Relaxed point defects in AsS (P21/c)

Each is one defect in a periodic cell, named by the atoms that it adds and removes. Nearby atoms may have rearranged, and its site needn't be the most stable one. Unless it was free, the lattice is the bulk crystal's, which may come from another functional.

One interstitial Fe atom (As32FeS32, charge +1, atomic moments summing to 2.9 μB), relaxed in r2SCAN+rVV10:
65
Lattice="8.8811 0 8.343 1.1023 9.5817 -8.3606 -1.1023 9.5817 8.3606" pbc="T T T"
As 1.481 10.113 -5.58
S 3.002 9.56 -3.964
As 1.806 6.327 -2.887
S 1.784 12.419 -2.655
S 5.563 9.337 -1.887
As 1.015 4.368 -1.528
As 3.861 6.202 -1.407
As 1.01 14.157 -1.441
S 1.95 9.032 -0.517
As 6.854 8.255 -0.375
S 2.557 5.021 0.033
As 3.039 10.913 0.163
S 2.531 14.444 0.254
S 7.993 10.074 0.382
As 5.989 13.255 1.152
As 1.319 8.047 1.351
S 1.347 11.685 1.486
As 1.297 17.738 1.492
S 1.333 2.231 1.624
S 4.467 9.926 1.614
S 4.926 4.968 2.347
S 4.802 14.892 2.49
S 7.925 6.903 2.562
As 3.42 8.289 2.747
As 0.474 9.999 2.695
As 7.9 12.773 2.762
As 3.296 17.981 3.031
S 1.405 14.905 3.646
As 6.257 6.019 3.833
S 1.708 5.526 3.917
S 6.748 9.79 4.045
As 6.224 15.667 4.093
S 2.094 9.431 4.205
As 2.549 13.074 4.385
As 2.514 3.457 4.507
S 7.439 4.189 4.518
S 7.257 13.731 4.656
As 5.66 1.322 5.397
As 8.396 9.23 5.527
As 5.388 10.836 5.526
S 0.899 12.254 5.706
As 1.096 6.498 5.786
S 3.888 14.169 5.862
S 3.975 4.167 6.089
S 4.355 9.094 6.543
S 7.58 7.419 6.598
S 7.509 16.992 6.772
As 7.677 1.453 6.923
As 7.453 11.061 6.995
As 3.03 5.775 7.321
As 5.857 8.114 7.868
S 0.923 9.146 8.023
S 6.665 4.581 8.161
S 6.272 14.252 8.152
S 6.837 9.931 8.79
As 1.985 11.016 8.759
Fe 5.028 6.064 9.074
As 4.986 13.012 9.553
As 7.823 14.846 9.732
As 7.974 5.1 10.021
S 3.328 9.983 10.269
S 6.764 6.81 10.938
As 7.048 12.829 11.018
S 5.897 9.698 12.37
As 7.408 9.062 13.963

One interstitial Fe atom (As32FeS32, charge +3, atomic moments summing to 3 μB), loosely relaxed in r2SCAN+rVV10:
65
Lattice="8.8811 0 8.343 1.1023 9.5817 -8.3606 -1.1023 9.5817 8.3606" pbc="T T T"
As 1.764 10.122 -5.602
S 3.387 9.406 -4.153
As 1.828 6.461 -3.18
S 2.185 12.103 -2.473
As 0.689 4.668 -1.84
As 3.878 6.278 -1.707
S 5.488 9.572 -1.526
As 1.087 13.681 -1.264
S 2.3 8.829 -0.701
As 6.828 8.371 -0.11
S 2.441 5.443 0.016
As 3.372 10.641 0.263
S 2.602 14.238 0.343
Fe 0.05 9.184 0.361
S 8.099 10.127 0.595
As 1.697 7.404 0.982
S 1.112 11.198 1.173
As 1.332 17.753 1.312
As 6.283 12.998 1.385
S 1.638 2.212 1.591
S 4.441 9.598 1.924
S 5.055 14.569 2.41
S 4.961 5.228 2.618
S 8.104 6.95 2.608
As 0.077 9.963 2.741
As 3.463 17.789 2.675
As 3.27 7.937 2.925
As 8.303 12.974 2.929
S 1.426 14.838 3.467
As 6.298 15.774 3.853
S 1.453 5.273 3.99
As 6.454 6.227 3.976
S 1.6 8.953 4.028
S 6.946 9.857 3.955
As 2.338 13.004 4.385
As 2.735 3.493 4.637
S 7.497 4.283 4.642
S 7.518 14.028 4.696
As 5.377 10.893 5.24
As 8.501 9.549 5.553
As 5.603 1.565 5.745
S 0.632 12.43 5.793
As 0.678 6.164 5.865
S 3.708 13.992 5.905
S 3.997 4.6 6.158
S 4.387 9.178 6.311
As 7.286 11.437 6.793
S 7.744 7.828 6.918
S 7.291 17.074 6.857
As 7.728 1.528 7.126
As 2.739 6.014 7.352
S 0.9 9.166 7.825
As 5.688 8.35 7.943
S 6.475 4.639 8.318
S 6.077 14.305 8.26
S 6.629 10.346 8.639
As 2.115 10.937 8.562
As 7.792 14.838 9.687
As 4.858 13.17 9.806
As 7.944 5.347 9.913
S 3.507 9.799 9.943
S 6.885 7.061 10.929
As 7.015 12.892 11.096
S 5.636 9.877 12.606
As 7.234 9.123 14.066

One interstitial Fe atom (As32FeS32, charge -4), relaxed in r2SCAN+rVV10:
65
Lattice="8.8811 0 8.343 1.1023 9.5817 -8.3606 -1.1023 9.5817 8.3606" pbc="T T T"
As 1.449 10.168 -5.495
S 3.017 9.58 -3.942
As 1.931 6.068 -2.66
S 1.912 12.351 -2.56
S 5.545 9.511 -1.813
As 0.848 14.032 -1.506
As 3.986 5.935 -1.265
As 1.005 4.4 -0.912
S 1.988 9.225 -0.67
As 6.802 8.32 -0.346
S 2.407 14.726 0.039
As 3.239 10.856 0.276
S 2.584 5.384 0.425
S 7.937 10.098 0.517
As 0.987 8.263 1.09
As 6.167 13.362 1.271
S 1.266 2.209 1.583
S 1.625 11.772 1.592
As 1.168 17.733 1.595
S 4.425 9.505 1.654
S 5.288 15.444 1.874
S 5.096 4.808 2.503
As 3.075 7.89 2.54
S 8.003 6.863 2.609
As 0.452 10.129 2.653
As 8.047 13.231 2.786
As 3.248 17.966 3.015
As 6.433 16.27 3.621
S 1.219 5.332 3.663
As 6.403 5.952 3.944
S 1.571 14.589 3.899
S 2.043 9.141 4.091
S 6.71 9.641 4.154
As 2.467 3.615 4.484
S 7.085 14.207 4.512
S 7.678 4.201 4.662
As 2.49 12.563 4.657
As 0.495 6.397 5.447
As 8.487 9.223 5.489
S 0.74 11.663 5.549
As 5.671 1.611 5.648
As 5.515 10.739 5.776
S 3.77 4.771 5.907
S 3.714 13.552 6.365
S 7.839 7.325 6.638
S 7.376 17.083 6.732
As 2.554 6.361 6.945
S 4.532 9.135 6.924
As 7.702 1.543 7.113
As 7.712 10.98 7.066
As 5.772 7.24 7.675
S 6.486 4.23 7.883
S 0.728 9.062 8.058
S 6.383 14.121 8.295
As 1.858 10.947 8.669
Fe 7.71 7.575 8.865
S 7.285 9.875 8.945
As 8.188 5.299 9.032
As 5.19 12.843 9.736
As 7.946 14.799 9.822
S 3.235 9.936 10.181
S 7.26 7.433 11.104
As 7.272 12.792 11.176
S 5.817 10.012 12.501
As 7.335 9.194 13.986
